Relaxed structures: amorphous SiO2/HfO2 with an oxide layer of 75% Mo and 25% Ra

Each slab has the added oxide between SiO2 below and HfO2 above. Learned potentials melted, quenched and relaxed it. DFT then relaxed only its middle, for up to 12 steps.

A slab (Hf24Mo6O116Ra2Si24), relaxed in r2SCAN:
172
Lattice="10.5 0 0 0 10.5 0 0 0 31" pbc="T T F"
O 6.88 1.986 5.447
O 9.453 3.037 5.437
O 0.9 5.006 5.54
O 8.8 5.603 5.661
O 7.811 8.13 5.682
O 8.746 0.333 5.82
O 3.539 5.602 5.838
O 6.226 5.941 5.94
Si 8.409 1.913 6.023
O 4.389 0.881 6.099
O 4.967 3.49 6.146
Si 9.922 4.499 6.057
O 1.839 7.519 6.051
Si 2.026 5.938 6.304
Si 7.684 6.596 6.283
Si 5.539 1.998 6.37
O 10.185 8.838 6.369
Si 8.664 9.329 6.43
O 2.057 10.131 6.351
Si 4.941 5.082 6.457
Si 1.22 8.806 6.794
Si 3.386 0.126 7.141
O 8.416 2.32 7.594
O 10.035 4.465 7.686
O 3.985 9.291 7.827
O 5.978 1.661 7.916
O 1.813 5.718 7.905
O 7.998 6.759 7.898
O 8.048 9.364 7.95
O 4.933 5.23 8.06
O 3.024 1.074 8.384
O 1.264 8.725 8.415
O 1.68 3.224 8.483
Si 0.859 4.606 8.6
O 5.887 7.891 8.609
Si 7.259 2.281 8.709
Si 7.469 8.053 8.75
Si 4.512 8.521 9.128
Si 2.799 2.378 9.267
O 6.759 3.712 9.28
Si 5.267 4.35 9.366
O 4.168 3.18 9.5
O 10.116 10.423 9.6
O 3.58 7.3 9.66
Si 0.704 9.233 9.82
O 7.857 1.407 9.916
O 0.509 4.912 10.146
O 7.77 8.209 10.33
O 4.793 9.469 10.423
Si 9.166 0.782 10.608
O 5.157 5.342 10.625
O 0.046 7.999 10.639
O 2.236 1.975 10.71
O 1.898 9.767 10.779
Si 3.959 6.378 10.959
O 10.097 1.913 11.286
O 2.678 5.556 11.444
Si 1.16 5.062 11.638
Si 1.109 2.118 11.842
Si 7.847 8.876 11.817
O 8.613 10.308 11.771
Si 4.825 8.966 11.981
O 4.5 7.386 12.086
Si 10.432 7.706 12.237
O 1.173 3.629 12.399
Si 2.022 9.896 12.396
O 0.339 6.171 12.485
O 6.376 9.132 12.462
O 8.885 7.961 12.698
O 3.592 9.71 12.769
O 1.437 0.867 12.877
O 0.965 8.764 12.994
O 5.128 1.341 14.131
O 10.188 4.116 14.657
O 3.024 6.922 14.668
O 6.461 7.631 15.021
O 7.307 0.04 15.381
Ra 10.211 0.269 15.657
Mo 5.799 1.205 15.665
O 2.132 9.436 15.694
O 1.731 2.878 15.791
O 6.427 2.772 16.007
O 0.704 6.506 16.038
Mo 2.202 7.578 15.982
Mo 6.832 8.776 16.191
Mo 10.368 4.034 16.337
O 5.147 9.843 16.359
O 8.717 8.526 16.494
O 4.079 1.439 16.813
O 9.585 2.563 16.809
O 4.008 4.064 16.927
O 9.154 5.248 17.042
Mo 2.799 2.895 17.198
O 3.428 7.837 17.26
Hf 3.279 10.016 17.33
Hf 9.767 7.134 17.577
O 1.774 0.972 17.7
O 1.326 4.321 17.67
O 6.414 8.046 17.737
O 0.883 8.28 17.803
O 6.882 0.974 17.892
Ra 6.648 4.677 18.131
O 8.336 7.105 19.078
O 2.761 2.915 19.168
O 2.769 9.723 19.311
O 5.373 2.489 19.428
O 0.151 6.294 19.413
O 5.314 9.92 19.455
Mo 6.485 1.013 19.559
O 2.643 6.306 19.552
Hf 1.327 1.069 19.743
O 0.216 2.817 19.662
O 5.489 6.483 19.684
O 0.201 9.87 19.675
Hf 1.448 4.619 19.77
Hf 1.502 8.032 19.788
Hf 6.652 8.133 19.879
O 7.733 9.982 19.995
O 7.845 1.926 20.352
O 8.248 4.625 20.581
Hf 9.206 6.323 20.945
Hf 4.089 6.268 21.043
O 2.804 1.117 21.116
Hf 4.15 2.878 21.066
Hf 9.339 3.017 21.094
Hf 9.347 9.679 21.124
Hf 4.003 9.841 21.083
O 2.847 4.453 21.211
O 2.893 8.125 21.288
O 8.07 7.943 21.411
O 0.149 8.021 21.438
O 5.392 1.028 21.518
O 10.371 1.058 21.522
O 0.158 4.675 21.503
O 5.385 8.224 21.543
O 5.306 4.503 21.554
O 4.2 2.827 23.186
O 9.449 2.822 23.177
O 4.2 6.327 23.184
O 9.448 6.325 23.177
O 4.201 9.829 23.185
O 9.45 9.827 23.181
O 1.48 2.828 23.373
O 6.729 2.829 23.379
O 1.479 6.326 23.377
O 6.729 6.33 23.384
O 1.481 9.825 23.376
O 6.731 9.831 23.38
Hf 0.365 1.076 23.658
Hf 5.615 1.079 23.668
Hf 0.367 4.575 23.659
Hf 5.617 4.579 23.669
Hf 0.367 8.076 23.661
Hf 5.618 8.08 23.667
Hf 2.951 2.826 24.768
Hf 8.205 2.826 24.766
Hf 2.953 6.325 24.769
Hf 8.207 6.327 24.769
Hf 2.953 9.826 24.768
Hf 8.204 9.829 24.768
O 4.251 1.076 25.145
O 9.503 1.077 25.137
O 4.251 4.578 25.144
O 9.503 4.574 25.134
O 4.251 8.076 25.141
O 9.503 8.072 25.137
O 1.808 1.079 25.184
O 7.059 1.08 25.193
O 1.808 4.576 25.19
O 7.061 4.577 25.195
O 1.809 8.077 25.191
O 7.061 8.083 25.195

A slab (Hf24Mo6O116Ra2Si24), relaxed in r2SCAN:
172
Lattice="10.5 0 0 0 10.5 0 0 0 31" pbc="T T F"
O 8.882 0.385 5.174
O 0.942 1.291 5.267
O 3.593 0.827 5.401
O 0.524 9.231 5.396
O 6.196 0.616 5.486
O 0.556 6.672 5.628
Si 10.387 0.167 5.754
O 2.601 3.229 5.909
Si 7.65 1.052 6.019
Si 2.325 1.642 6.01
O 7.774 2.646 5.967
O 9.667 4.363 6.125
O 2.803 8.039 6.133
Si 1.197 8.036 6.249
O 5.389 7.23 6.316
Si 4.857 0.524 6.384
O 7.023 5.058 6.39
Si 8.195 3.984 6.746
O 4.294 5.002 6.721
Si 0.125 5.529 6.694
Si 5.708 5.776 6.977
Si 4.173 8.086 6.993
Si 2.924 4.26 7.124
O 4.696 9.592 7.086
O 10.269 0.291 7.364
O 1.544 5.079 7.354
O 7.701 0.554 7.572
O 2.305 1.253 7.613
O 4.858 1.587 7.642
O 9.619 6.216 7.788
O 0.794 8.129 7.846
O 8.339 3.732 8.342
O 8.791 8.791 8.268
Si 8.999 10.402 8.274
Si 3.509 1.893 8.52
O 3.242 3.494 8.529
O 3.883 7.493 8.487
Si 9.894 7.629 8.525
O 5.988 5.991 8.565
Si 5.088 7.004 9.514
O 9.366 0.431 9.72
Si 7.664 3.796 9.855
O 3.587 1.272 9.99
O 6.026 3.828 9.997
O 9.924 7.244 10.102
O 5.835 8.305 10.181
O 8.232 5.163 10.538
O 8.03 2.435 10.684
O 4.616 6.017 10.715
Si 8.588 0.949 11.025
Si 4.94 4.463 11.047
O 3.534 3.641 11.121
Si 8.926 6.501 11.155
O 7.456 10.29 11.313
Si 3.408 2.042 11.401
Si 6.766 8.8 11.451
O 7.859 7.625 11.617
O 1.938 1.661 11.957
O 9.771 1.092 12.136
O 0.125 3.619 12.082
O 4.693 1.699 12.355
Si 0.487 2.101 12.518
O 5.547 4.25 12.549
O 9.717 6.035 12.488
O 5.899 8.86 12.836
Si 10.03 4.626 13.223
O 3.344 9.572 13.218
Si 5.386 2.816 13.336
O 6.766 2.472 14.023
O 8.791 3.944 13.975
O 1.403 7.942 13.967
O 0.622 2.189 14.138
O 0.685 4.919 14.347
O 3.054 5.856 14.336
Si 2.21 9.319 14.358
Mo 4.92 9.276 14.386
O 4.192 3.016 14.467
O 0.953 10.263 14.686
O 5.483 0.261 14.946
O 8.796 1.247 15.001
Mo 1.035 6.585 15.134
Mo 3.77 4.611 15.324
Mo 8.011 2.987 15.47
Mo 0.072 1.154 15.6
O 5.494 8.079 15.581
O 3.255 9.287 15.594
O 9.906 6.898 15.717
O 5.322 5.195 15.929
O 8.193 4.561 16.416
O 1.958 6.806 16.524
O 9.639 2.65 16.571
O 6.629 2.687 16.568
O 2.781 4.086 16.609
O 1.342 1.72 16.753
O 7.419 9.421 16.988
O 9.973 10.475 17.002
Ra 4.134 1.29 17.443
O 7.388 6.508 17.544
Hf 5.992 7.982 17.642
Hf 6.395 4.66 17.681
Hf 9.365 6.29 17.72
O 0.303 4.947 17.782
O 9.744 8.185 18.143
Mo 8.73 9.769 18.141
Hf 0.432 3.1 18.192
O 5.089 6.289 18.496
O 5.014 3.486 18.59
O 4.807 9.276 18.571
O 8.137 0.765 18.94
O 2.022 2.654 19.286
O 7.407 4.162 19.338
O 7.242 8.519 19.351
O 9.674 2.807 19.705
O 9.365 6.17 19.772
O 5.595 1.02 19.993
O 2.306 6.707 20.036
O 9.662 9.749 20.032
Hf 5.906 2.993 20.303
Hf 4.211 6.15 20.278
Ra 1.854 9.503 20.371
Hf 5.769 9.617 20.377
Hf 9.076 1.064 20.93
Hf 8.815 4.524 20.884
Hf 8.831 7.948 20.956
O 4.506 8.008 21.02
O 5.388 4.731 21.098
O 3.216 1.208 21.326
Hf 1.844 2.679 21.26
O 0.445 1.25 21.447
O 7.683 2.704 21.428
O 0.311 4.368 21.448
O 2.963 4.626 21.439
O 7.663 6.304 21.53
O 0.205 7.719 21.546
O 7.585 9.803 21.466
Hf 1.319 6.083 21.608
O 5.251 2.687 22.485
O 5.257 9.857 22.49
O 5.057 6.303 22.918
Hf 4.113 1.002 23.134
O 8.676 1.021 23.053
Hf 4.295 4.447 23.106
O 8.627 4.496 23.05
O 2.573 6.596 23.128
O 8.603 8.088 23.085
O 2.772 2.797 23.23
O 2.837 9.736 23.215
Hf 4.281 8.105 23.266
Hf 7.145 2.792 23.471
Hf 7.144 6.296 23.471
Hf 7.145 9.793 23.474
O 6.255 1.043 24.096
O 0.23 2.783 24.127
O 6.256 4.543 24.089
O 0.229 6.289 24.13
O 6.254 8.043 24.098
O 0.229 9.787 24.139
Hf 9.666 1.041 24.844
Hf 9.668 4.542 24.831
Hf 9.667 8.041 24.839
O 3.307 1.039 25.017
O 3.309 4.543 25.015
O 3.311 8.041 25.027
Hf 1.98 2.788 25.064
Hf 1.981 6.29 25.066
Hf 1.982 9.787 25.069
O 8.453 2.791 25.19
O 8.45 6.285 25.186
O 8.45 9.787 25.197
O 0.941 1.042 25.913
O 0.942 4.536 25.904
O 0.94 8.036 25.911

A slab (Hf24Mo6O116Ra2Si24), relaxed in r2SCAN:
172
Lattice="10.5 0 0 0 10.5 0 0 0 31" pbc="T T F"
O 8.595 2.858 5.403
O 0.786 3.398 5.579
O 10.207 0.818 5.667
O 5.875 2.416 5.724
O 2.65 5.409 5.742
O 3.262 2.797 5.878
O 1.741 9.798 5.943
Si 10.053 2.413 6.005
O 3.583 8.041 5.951
O 4.184 0.282 6.163
Si 7.246 3.088 6.304
Si 2.167 3.931 6.282
Si 4.482 1.883 6.408
O 9.866 8.601 6.361
O 5.073 6.066 6.515
Si 3.209 9.513 6.539
Si 0.245 10.005 6.477
O 7.181 4.684 6.587
Si 3.532 6.531 6.555
O 7.477 7.368 6.553
Si 6.567 6.095 7.09
Si 8.673 8.107 7.385
O 10.048 2.59 7.615
O 7.49 2.323 7.713
O 2.063 4.099 7.917
O 4.572 2.184 7.998
O 2.935 6.519 8.076
O 3.147 9.309 8.141
O 0.291 10.341 8.068
O 8.343 9.506 8.18
Si 8.811 2.454 8.635
O 6.499 6.269 8.711
O 8.938 7.068 8.654
Si 2.335 5.307 8.988
Si 9.527 10.202 9.077
O 6.053 0.137 9.274
Si 5.045 1.443 9.366
O 8.562 3.793 9.458
O 9.031 1.161 9.582
Si 7.715 6.799 9.702
Si 3.332 9.745 9.687
O 3.657 0.816 9.916
O 3.453 4.666 9.991
O 1.208 5.935 10.089
O 7.09 8.178 10.29
O 9.831 9.261 10.329
O 5.644 2.51 10.413
O 4.528 8.876 10.373
Si 6.065 9.423 10.42
O 1.935 9.548 10.388
O 8.375 5.828 10.851
Si 8.569 4.193 11.016
Si 0.627 9.48 11.27
O 9.75 3.175 11.579
Si 3.385 4.608 11.608
Si 1.28 6.473 11.682
O 6.447 10.166 11.787
O 0.311 0.461 11.911
Si 5.897 3.077 11.91
O 7.319 3.801 11.935
O 0.856 8.032 11.99
O 2.38 3.38 12.061
O 2.801 6.038 12.112
O 4.804 4.217 12.25
Si 9.868 1.741 12.403
O 8.41 1.169 12.698
O 0.335 5.746 12.821
Si 6.918 0.603 13.001
O 5.917 1.896 13.025
O 2.874 0.809 13.26
O 6.882 7.723 13.405
Mo 2.106 2.277 13.545
O 0.238 2.236 13.7
Si 0.17 6.45 14.304
O 9.285 7.282 14.346
O 6.974 10.216 14.337
Mo 7.797 8.482 14.601
O 1.566 7.253 14.722
O 2.873 3.037 14.867
O 9.475 9.736 14.882
O 0.188 5.557 15.671
O 1.133 0.861 15.849
O 3.823 0.12 16.052
O 7.242 7.919 16.133
Mo 10.403 10.265 16.322
O 8.758 1.135 16.486
Mo 1.801 6.692 16.536
O 2.817 5.33 16.601
O 0.706 8.779 16.706
O 3.277 7.879 16.949
Mo 3.818 9.607 17.41
Ra 2.758 2.613 17.518
Ra 8.651 5.76 17.46
O 10.365 3.163 17.698
Mo 9.04 2.044 18.002
O 0.776 6.566 18.002
O 7.582 3.025 18.095
O 5.423 9.949 18.142
O 10.132 0.194 18.226
O 2.596 10.31 18.444
O 4.279 1.929 19.733
O 9.398 1.949 19.897
O 1.844 4.803 19.883
O 4.621 4.938 19.925
O 7.095 5.016 19.861
O 9.796 4.972 19.93
O 1.846 8.309 19.901
O 7.108 8.27 19.867
O 9.873 8.281 19.87
O 6.814 1.294 20.036
O 1.51 1.547 19.956
O 4.57 8.253 19.99
Hf 0.729 10.008 19.986
Hf 5.895 3.193 20.231
Hf 0.707 6.617 20.208
Hf 5.93 9.941 20.189
Hf 0.587 3.274 20.413
Hf 5.889 6.629 20.399
Hf 3.186 1.472 21.367
Hf 3.264 4.885 21.441
Hf 3.207 8.403 21.446
Hf 8.567 8.359 21.401
Hf 8.317 1.34 21.515
Hf 8.471 4.934 21.468
O 2.139 10.174 21.522
O 7.352 3.182 21.657
O 2.139 6.611 21.681
O 7.372 10.023 21.704
O 9.906 10.256 21.653
O 2.108 3.186 21.803
O 7.362 6.66 21.799
O 4.645 10.242 21.767
O 4.696 3.187 21.907
O 9.922 6.659 21.897
O 9.874 3.24 21.984
O 4.642 6.62 21.961
O 3.517 1.425 23.573
O 8.767 1.431 23.567
O 3.513 4.928 23.571
O 8.762 4.93 23.568
O 3.515 8.429 23.574
O 8.765 8.422 23.571
O 0.792 1.424 23.769
O 6.044 1.425 23.76
O 0.79 4.925 23.774
O 6.04 4.925 23.761
O 0.792 8.419 23.772
O 6.042 8.426 23.762
Hf 4.926 3.174 24.052
Hf 10.178 3.174 24.055
Hf 4.926 6.675 24.051
Hf 10.176 6.672 24.061
Hf 4.926 10.175 24.055
Hf 10.18 10.172 24.054
Hf 2.263 1.422 25.159
Hf 7.514 1.425 25.151
Hf 2.264 4.923 25.16
Hf 7.511 4.924 25.152
Hf 2.264 8.421 25.161
Hf 7.511 8.424 25.153
O 3.557 3.174 25.525
O 8.805 3.177 25.523
O 3.56 6.675 25.527
O 8.805 6.674 25.532
O 3.557 10.177 25.53
O 8.805 10.178 25.521
O 1.115 3.173 25.585
O 6.363 3.175 25.578
O 1.117 6.672 25.591
O 6.364 6.675 25.576
O 1.115 10.171 25.584
O 6.365 10.175 25.579

A slab (Hf24Mo6O116Ra2Si24), relaxed in r2SCAN:
172
Lattice="10.5 0 0 0 10.5 0 0 0 31" pbc="T T F"
O 8.186 3.61 5.434
O 2.804 2.815 5.453
O 5.684 2.677 5.601
O 4.209 0.537 5.664
O 9.304 6.249 5.691
O 7.726 0.898 5.818
O 0.268 4.088 5.774
O 0.856 7.983 5.876
Si 4.201 2.12 6.026
Si 7.235 2.443 6.109
Si 9.264 4.665 6.108
O 8.827 8.846 6.117
O 6.186 9.282 6.097
O 3.549 8.567 6.184
Si 1.425 3.113 6.345
Si 9.853 7.605 6.427
Si 4.667 9.713 6.485
Si 7.643 9.903 6.51
O 0.707 1.694 6.739
Si 2.077 8.446 6.859
O 1.689 9.894 7.464
O 4.124 2.274 7.632
O 7.365 2.613 7.731
O 1.978 3.761 7.73
O 8.797 4.752 7.662
Si 0.971 0.713 8.021
O 2.145 7.383 8.092
O 10.065 7.369 8.053
O 4.688 10.034 8.073
O 7.71 10.076 8.121
Si 2.926 2.761 8.599
Si 7.881 3.848 8.649
O 10.11 0.345 8.784
O 1.993 1.491 9.029
Si 0.854 7.152 9.057
O 6.599 4.559 9.296
Si 8.64 10.462 9.371
Si 4.682 10.075 9.659
O 8.922 3.455 9.817
O 3.531 3.603 9.803
O 0.917 5.713 9.811
O 4.66 1.09 10.243
O 7.887 1.107 10.254
O 0.813 8.214 10.299
O 8.779 9.233 10.409
O 3.41 9.324 10.351
O 5.966 9.351 10.364
O 6.147 6.784 10.459
Si 6.464 5.248 10.753
Si 3.766 3.962 11.349
Si 8.976 3.877 11.379
Si 1.072 5.317 11.394
Si 6.032 8.081 11.384
O 7.875 5.072 11.549
O 5.223 4.613 11.557
O 0.001 4.18 11.753
O 2.575 4.923 11.787
Si 4.651 1.34 11.861
Si 7.688 1.367 11.85
Si 0.782 8.102 11.927
Si 3.521 9.155 11.98
Si 8.581 9.165 12.025
O 3.721 2.603 12.23
O 6.167 1.644 12.28
O 8.544 2.643 12.31
O 0.729 6.559 12.34
O 4.667 8.037 12.265
O 7.341 8.175 12.322
O 4.046 0.051 12.614
O 9.995 8.745 12.626
O 2.089 8.791 12.574
O 8.245 0.104 12.656
O 2.02 3.984 14.69
O 2.174 0.93 14.925
O 7.939 9.36 15.128
O 10.319 1.848 15.188
O 8.383 4.019 15.178
O 0.387 9.253 15.322
Mo 2.697 2.688 15.534
O 4.398 2.934 15.65
O 7.401 1.467 15.771
Mo 0.743 0.275 15.945
Mo 8.801 2.577 15.938
Mo 7.557 10.065 16.601
O 5.8 9.99 16.753
O 9.504 0.355 17.147
O 1.946 2.576 17.171
O 6.883 6.15 17.158
O 1.652 10.416 17.425
O 3.898 5.541 17.563
O 8.796 2.924 17.688
O 7.974 8.651 17.766
Ra 5.896 3.48 17.956
O 4.168 1.444 18.326
O 1.267 5.521 18.326
Ra 0.094 7.98 18.263
O 7.154 0.798 18.58
Mo 6.856 7.11 18.558
O 5.51 8.312 18.596
Hf 5.28 10.398 18.822
Mo 2.872 5.286 18.901
Hf 2.199 1.354 19
Hf 9.167 1.244 19.137
O 0.384 2.512 19.377
O 3.236 3.614 19.506
O 5.86 5.964 19.649
O 8.403 6.794 19.603
O 0.453 10.496 19.643
O 3.276 10.13 19.73
O 3.196 6.542 20.245
O 8.673 2.7 20.544
O 8.714 10.251 20.591
O 5.572 3.055 20.845
O 5.64 10.024 20.811
O 0.306 6.685 20.932
O 2.117 1.821 21.058
Hf 0.296 3.08 21.306
Hf 0.154 9.966 21.547
Hf 3.682 3.083 21.613
Hf 5.564 6.439 21.582
Hf 8.816 6.51 21.628
Hf 3.674 9.908 21.644
O 1.84 4.468 21.671
O 7.057 7.799 21.768
O 1.83 8.819 21.767
Hf 7.269 3.084 21.876
O 7.141 5.206 21.88
Hf 1.972 6.552 21.869
Hf 7.324 9.895 21.925
O 9.672 4.653 22.234
O 4.234 1.242 22.335
O 10.278 1.311 22.275
O 4.378 4.942 22.307
O 4.396 8.087 22.26
O 9.536 8.422 22.299
O 7.04 1.241 22.471
O 3.107 3.022 23.881
O 8.358 3.03 23.884
O 3.112 6.528 23.88
O 8.36 6.526 23.886
O 3.111 10.033 23.885
O 8.362 10.027 23.885
O 0.386 3.028 24.081
O 5.636 3.025 24.078
O 0.388 6.526 24.075
O 5.638 6.528 24.082
O 0.388 10.027 24.083
O 5.64 10.027 24.076
Hf 4.521 1.276 24.369
Hf 9.774 1.276 24.369
Hf 4.525 4.776 24.364
Hf 9.772 4.777 24.369
Hf 4.526 8.278 24.366
Hf 9.774 8.276 24.369
Hf 1.859 3.025 25.468
Hf 7.107 3.026 25.469
Hf 1.86 6.525 25.464
Hf 7.11 6.526 25.472
Hf 1.86 10.026 25.47
Hf 7.109 10.027 25.468
O 3.153 1.278 25.844
O 8.401 1.279 25.84
O 3.154 4.776 25.834
O 8.403 4.778 25.844
O 3.154 8.278 25.836
O 8.404 8.276 25.842
O 0.711 1.277 25.896
O 5.96 1.276 25.895
O 0.713 4.779 25.894
O 5.962 4.776 25.893
O 0.713 8.274 25.895
O 5.963 8.28 25.897

A slab (Hf24Mo6O116Ra2Si24), relaxed in r2SCAN:
172
Lattice="10.5 0 0 0 10.5 0 0 0 31" pbc="T T F"
O 7.322 1.73 5.412
O 6.641 9.567 5.491
O 9.236 10.458 5.52
O 0.609 8.67 5.636
O 7.77 4.581 5.729
O 7.495 7.1 5.677
O 1.306 0.767 5.88
O 10.034 6.24 5.943
Si 7.697 0.242 5.964
O 2.22 6.694 6.137
O 4.83 7.526 6.079
Si 6.352 8.117 6.223
Si 0.179 10.134 6.175
Si 7.357 3.101 6.318
Si 8.454 5.959 6.32
O 3.028 2.708 6.35
O 4.219 4.967 6.44
Si 0.727 7.261 6.437
Si 3.73 6.478 6.704
O 5.844 3.1 6.935
Si 1.938 1.7 7.052
Si 4.263 3.494 7.106
O 8.655 2.882 7.247
O 7.672 0.173 7.598
O 6.643 8.289 7.806
O 0.143 10.117 7.805
O 0.671 2.4 7.853
O 8.443 6.073 7.953
O 0.541 7.594 8.038
O 2.887 0.908 8.139
O 3.634 6.554 8.301
Si 9.725 2.888 8.434
Si 7.491 9.409 8.607
O 3.903 3.24 8.699
O 8.925 8.717 8.891
Si 0.024 8.908 8.886
O 10.012 4.357 9.069
Si 8.715 5.313 9.342
O 2.803 9.085 9.32
Si 3.346 0.143 9.421
O 4.927 10.407 9.529
O 7.301 4.527 9.586
Si 3.473 7.578 9.561
O 9.22 2.007 9.722
Si 3.95 2.752 10.244
O 7.062 9.527 10.175
O 4.859 7.93 10.354
O 0.491 9.045 10.409
O 3.152 1.346 10.529
O 5.556 2.632 10.51
O 2.487 6.696 10.467
Si 5.54 9.393 10.642
O 9.174 5.936 10.791
Si 6.568 3.842 10.867
Si 9.125 2.42 11.299
O 3.397 3.843 11.309
O 10.258 3.542 11.643
O 7.743 3.157 11.72
O 5.739 4.968 11.696
Si 9.99 5.108 11.955
Si 2.208 6.641 12.046
Si 0.803 9.22 11.988
O 9.188 1.14 12.234
O 5.278 9.823 12.188
O 0.879 5.793 12.324
O 1.186 0.262 12.377
Si 4.302 4.639 12.424
O 1.925 8.169 12.496
O 3.481 5.998 12.806
O 9.983 9.223 12.969
Si 10.221 0.386 13.223
O 9.101 5.15 13.334
O 4.608 3.778 13.723
Mo 4.965 10.003 14.057
O 3.402 9.476 14.51
O 10.287 0.868 14.701
O 5.083 1.171 14.73
O 7.042 3.465 14.812
Mo 8.366 4.621 14.932
O 6.06 9.013 14.896
Hf 5.065 3.104 15.51
O 7.758 6.051 15.611
O 3.216 3.974 15.935
O 4.342 6.787 15.987
O 9.493 3.898 16.085
Ra 1.141 9.777 16.113
O 1.636 6.505 16.272
Mo 3.175 5.673 16.593
O 5.588 4.591 16.836
O 9.798 7.765 17.089
O 7.457 10.122 17.089
O 5.842 2.005 17.415
Ra 6.516 7.531 17.572
O 0.408 5.139 18.032
Hf 9.773 3.415 18.139
Mo 0.399 6.926 18.123
O 0.598 1.965 18.169
Mo 7.066 0.69 18.36
O 8.01 2.466 18.384
Hf 6.346 3.78 18.395
O 3.294 5.612 18.37
O 2.344 10.358 18.441
O 1.822 7.914 18.48
O 7.923 5.058 18.552
O 3.21 2.663 18.736
Mo 2.117 1.494 19.277
O 5.767 10.452 19.292
O 8.412 0.271 19.594
O 10.073 7.1 19.787
O 5.139 4.249 19.919
O 4.53 7.592 19.999
O 9.849 3.96 20.054
Hf 2.849 9.016 20.145
O 3.441 0.476 20.465
Hf 8.532 5.635 20.46
Hf 3.439 5.681 20.451
O 7.243 7.137 20.506
O 1.301 1.976 20.811
O 1.119 9.396 20.879
O 2.196 7.15 21.1
O 2.092 4.485 21.158
O 6.71 1.805 21.29
Hf 8.392 0.409 21.592
Hf 5.116 0.499 21.582
O 7.498 4.488 21.573
Hf 5.752 7.754 21.638
Hf 0.411 3.609 21.688
Hf 0.334 7.767 21.684
O 6.715 9.623 21.723
Hf 5.771 3.681 21.767
O 4.709 5.719 22.07
O 9.888 5.767 22.074
O 4.191 9.145 22.086
O 9.447 2.086 22.189
O 4.347 2.263 22.23
O 9.385 9.192 22.181
O 0.321 0.453 23.82
O 5.57 0.453 23.81
O 0.32 3.951 23.817
O 5.568 3.955 23.81
O 0.321 7.456 23.816
O 5.569 7.452 23.808
O 3.042 0.456 24.003
O 8.295 0.453 24.01
O 3.039 3.953 24.002
O 8.293 3.955 24.009
O 3.043 7.454 24.009
O 8.292 7.457 24.004
Hf 4.159 2.205 24.289
Hf 9.41 2.204 24.302
Hf 4.156 5.703 24.291
Hf 9.406 5.707 24.295
Hf 4.159 9.206 24.289
Hf 9.411 9.204 24.3
Hf 1.577 0.453 25.401
Hf 6.822 0.452 25.396
Hf 1.572 3.952 25.399
Hf 6.82 3.953 25.396
Hf 1.572 7.453 25.4
Hf 6.819 7.453 25.395
O 0.278 2.205 25.777
O 2.722 2.204 25.818
O 5.526 2.206 25.763
O 7.967 2.204 25.822
O 0.275 5.708 25.768
O 2.717 5.7 25.82
O 5.522 5.704 25.767
O 7.965 5.706 25.819
O 0.281 9.203 25.775
O 2.723 9.207 25.819
O 5.527 9.205 25.764
O 7.969 9.201 25.823
